Relaxed structures: VMo4Ge3

One point defect at a time was put into VMo4Ge3: Mo-on-V antisite; Ge vacancy (next to 2 Ge and 8 Mo); Mo vacancy. The perfect cell has 32 atoms. Its lattice was held, and the atoms relaxed.

VMo4Ge3 (C2/c), relaxed in r2SCAN:
{"group": "C2/c", "cell": {"a": 10.962, "b": 9.815, "c": 4.882, "beta": 116.44}, "sites": [["Ge", "4e", 0, 0.0001, 0.75], ["Ge", "8f", 0.162, 0.338, 0.6621], ["Mo", "8f", 0.0799, 0.2313, 0.0802], ["Mo", "8f", 0.2313, 0.0799, 0.7312], ["V", "4e", 0, 0.4999, 0.75]]}

VMo4Ge3 (C2/c), relaxed in PBEsol:
{"group": "C2/c", "cell": {"a": 10.903, "b": 9.763, "c": 4.854, "beta": 116.43}, "sites": [["Ge", "4e", 0, 0.0001, 0.25], ["Ge", "8f", 0.1625, 0.3375, 0.6624], ["Mo", "8f", 0.0793, 0.2309, 0.0789], ["Mo", "8f", 0.2309, 0.0793, 0.7311], ["V", "4e", 0, 0.4999, 0.25]]}

A neutral Mo-on-V antisite in VMo4Ge3 (C2/c), 32-atom cell, relaxed in r2SCAN:
32
Lattice="4.9076 -4.9076 -2.4409 -4.9076 -4.9076 2.4409 0 0 -9.7634" pbc="T T T"
Ge 1.594 -6.506 -9.764
Mo 2.641 -4.136 -9.766
Mo 0.771 -2.267 -9.764
V 0 -4.908 -8.569
Ge -1.617 -6.519 -7.357
Ge 1.614 -3.288 -7.356
Mo 0.775 -7.55 -7.32
Mo 2.641 -5.683 -7.321
Mo -2.644 -4.121 -7.324
Mo -0.787 -2.263 -7.325
Ge -4.905 -4.907 -6.102
Mo 0 -4.903 -6.102
Ge 4.905 -4.907 -6.102
Ge 0 -0.003 -6.102
Mo -0.775 -7.55 -4.885
Mo -2.641 -5.683 -4.884
Mo 2.644 -4.121 -4.88
Mo 0.787 -2.263 -4.88
Ge 1.617 -6.519 -4.847
Ge -1.614 -3.288 -4.848
V 0 -4.908 -3.635
Mo 0.783 -7.55 -2.436
Ge -1.594 -6.506 -2.44
Mo 2.644 -5.691 -2.438
Mo -2.641 -4.136 -2.438
Ge 1.597 -3.316 -2.437
Mo -0.771 -2.267 -2.44
Ge 0 -9.813 -1.22
V 0 -4.911 -1.22
Mo -0.783 -7.55 -0.004
Mo -2.644 -5.691 -0.003
Ge -1.597 -3.316 -0.004

A neutral Mo-on-V antisite in VMo4Ge3 (C2/c), 32-atom cell, relaxed in PBEsol:
32
Lattice="4.8817 -4.8817 -2.427 -4.8817 -4.8817 2.427 0 0 -9.7079" pbc="T T T"
Ge 1.59 -6.476 -9.709
Mo 2.631 -4.118 -9.711
Mo 0.763 -2.252 -9.709
V 0 -4.883 -8.522
Mo 0.767 -7.513 -7.278
Ge -1.612 -6.489 -7.316
Mo 2.629 -5.648 -7.279
Mo -2.632 -4.104 -7.282
Ge 1.609 -3.267 -7.315
Mo -0.779 -2.249 -7.282
Ge -4.879 -4.882 -6.067
Mo 0 -4.878 -6.067
Ge 4.879 -4.882 -6.068
Ge 0 -0.002 -6.067
Mo -0.767 -7.513 -4.856
Mo -2.629 -5.648 -4.855
Mo 2.632 -4.104 -4.853
Mo 0.779 -2.249 -4.852
Ge 1.612 -6.489 -4.819
Ge -1.609 -3.267 -4.82
V 0 -4.883 -3.613
Mo 0.774 -7.514 -2.422
Ge -1.59 -6.476 -2.426
Mo 2.634 -5.656 -2.423
Mo -2.631 -4.118 -2.424
Ge 1.594 -3.294 -2.423
Mo -0.763 -2.252 -2.426
Ge 0 -9.762 -1.213
V 0 -4.884 -1.213
Mo -0.774 -7.514 -0.005
Mo -2.634 -5.656 -0.004
Ge -1.594 -3.294 -0.004

A neutral Ge vacancy (next to 2 Ge and 8 Mo) in VMo4Ge3 (C2/c), 32-atom cell, relaxed in r2SCAN:
{"group": "C2", "cell": {"a": 10.962, "b": 9.815, "c": 9.763, "beta": 116.44}, "sites": [["Ge", "2b", 0, 0.0002, 0.5], ["Ge", "4c", 0.0011, 0.0004, 0.225], ["Ge", "4c", 0.1632, 0.6625, 0.4577], ["Ge", "4c", 0.1635, 0.3366, 0.7074], ["Ge", "4c", 0.164, 0.6646, 0.9563], ["Ge", "4c", 0.1644, 0.3354, 0.2067], ["Mo", "4c", 0.0755, 0.7716, 0.6659], ["Mo", "4c", 0.0767, 0.2329, 0.9147], ["Mo", "4c", 0.078, 0.2298, 0.4139], ["Mo", "4c", 0.0781, 0.7674, 0.161], ["Mo", "4c", 0.2291, 0.0758, 0.7414], ["Mo", "4c", 0.2293, 0.9216, 0.4884], ["Mo", "4c", 0.2323, 0.9237, 0.993], ["Mo", "4c", 0.2331, 0.0781, 0.2391], ["V", "2a", 0, 0.5005, 0], ["V", "2b", 0, 0.4993, 0.5], ["V", "4c", 0.0016, 0.4997, 0.2506]]}

A neutral Ge vacancy (next to 2 Ge and 8 Mo) in VMo4Ge3 (C2/c), 32-atom cell, relaxed in PBEsol:
{"group": "C2", "cell": {"a": 10.903, "b": 9.763, "c": 9.708, "beta": 116.43}, "sites": [["Ge", "2a", 0, 0.0002, 0], ["Ge", "4c", 0.0011, 0.0003, 0.7236], ["Ge", "4c", 0.1639, 0.3359, 0.2074], ["Ge", "4c", 0.164, 0.6632, 0.9579], ["Ge", "4c", 0.1646, 0.6651, 0.4567], ["Ge", "4c", 0.1651, 0.335, 0.7073], ["Mo", "4c", 0.0747, 0.7723, 0.1657], ["Mo", "4c", 0.0763, 0.2324, 0.4149], ["Mo", "4c", 0.0773, 0.2289, 0.9132], ["Mo", "4c", 0.0778, 0.7678, 0.6607], ["Mo", "4c", 0.2282, 0.0753, 0.2411], ["Mo", "4c", 0.2286, 0.9224, 0.9878], ["Mo", "4c", 0.2317, 0.924, 0.4932], ["Mo", "4c", 0.2328, 0.0776, 0.7388], ["V", "2a", 0, 0.4994, 0], ["V", "2b", 0, 0.5004, 0.5], ["V", "4c", 0.0016, 0.4998, 0.7505]]}

A neutral Mo vacancy in VMo4Ge3 (C2/c), 32-atom cell, relaxed in r2SCAN:
31
Lattice="4.9076 -4.9076 -2.4409 -4.9076 -4.9076 2.4409 0 0 -9.7634" pbc="T T T"
Mo 2.654 -4.126 -9.779
Mo 0.807 -2.24 -9.761
Ge 1.584 -6.554 -9.68
Ge 0.033 -9.723 -8.532
V 0.04 -4.925 -8.547
Mo -2.615 -4.216 -7.357
Ge -1.373 -6.619 -7.313
Mo 2.658 -5.597 -7.33
Ge 1.572 -3.274 -7.337
Mo -0.79 -2.261 -7.313
Ge 0.038 -9.731 -6.125
V -0.021 -4.866 -6.086
Ge 1.534 -6.503 -4.965
Mo -2.639 -5.662 -4.906
Mo 2.611 -4.123 -4.862
Ge -1.714 -3.26 -4.887
Mo 0.731 -2.282 -4.882
Mo -0.796 -7.614 -4.8
V -0.029 -4.892 -3.662
Ge -0.014 -0.031 -3.657
Ge -1.605 -6.509 -2.452
Mo 0.807 -7.536 -2.441
Mo 2.623 -5.704 -2.435
Mo -2.657 -4.142 -2.412
Ge 1.574 -3.306 -2.424
Mo -0.823 -2.284 -2.445
V 0.017 -4.934 -1.222
Ge -0.015 -0.019 -1.219
Mo -0.784 -7.56 -0.083
Mo -2.633 -5.68 0.01
Ge -1.554 -3.321 0.012

A neutral Mo vacancy in VMo4Ge3 (C2/c), 32-atom cell, relaxed in PBEsol:
31
Lattice="4.8817 -4.8817 -2.427 -4.8817 -4.8817 2.427 0 0 -9.7079" pbc="T T T"
Mo 2.639 -4.117 -9.724
Mo 0.804 -2.222 -9.704
Ge 1.579 -6.532 -9.618
Ge 0.037 -9.667 -8.483
V 0.036 -4.895 -8.503
Ge -1.36 -6.595 -7.274
Mo 2.651 -5.57 -7.289
Mo -2.601 -4.201 -7.317
Ge 1.566 -3.261 -7.292
Mo -0.775 -2.238 -7.275
Ge 0.041 -9.673 -6.09
V -0.03 -4.835 -6.048
Ge 1.53 -6.475 -4.943
Mo -2.622 -5.636 -4.877
Ge -1.728 -3.238 -4.86
Mo 0.713 -2.264 -4.856
Mo -0.793 -7.568 -4.777
Mo 2.601 -4.112 -4.837
V -0.033 -4.866 -3.642
Ge -0.011 -0.027 -3.635
Mo 0.798 -7.499 -2.428
Ge -1.605 -6.484 -2.434
Mo 2.613 -5.666 -2.421
Mo -2.642 -4.124 -2.396
Ge 1.57 -3.283 -2.413
Mo -0.81 -2.267 -2.429
V 0.019 -4.908 -1.216
Ge -0.015 -0.017 -1.211
Mo -0.778 -7.524 -0.079
Mo -2.621 -5.646 0.013
Ge -1.549 -3.294 0.012
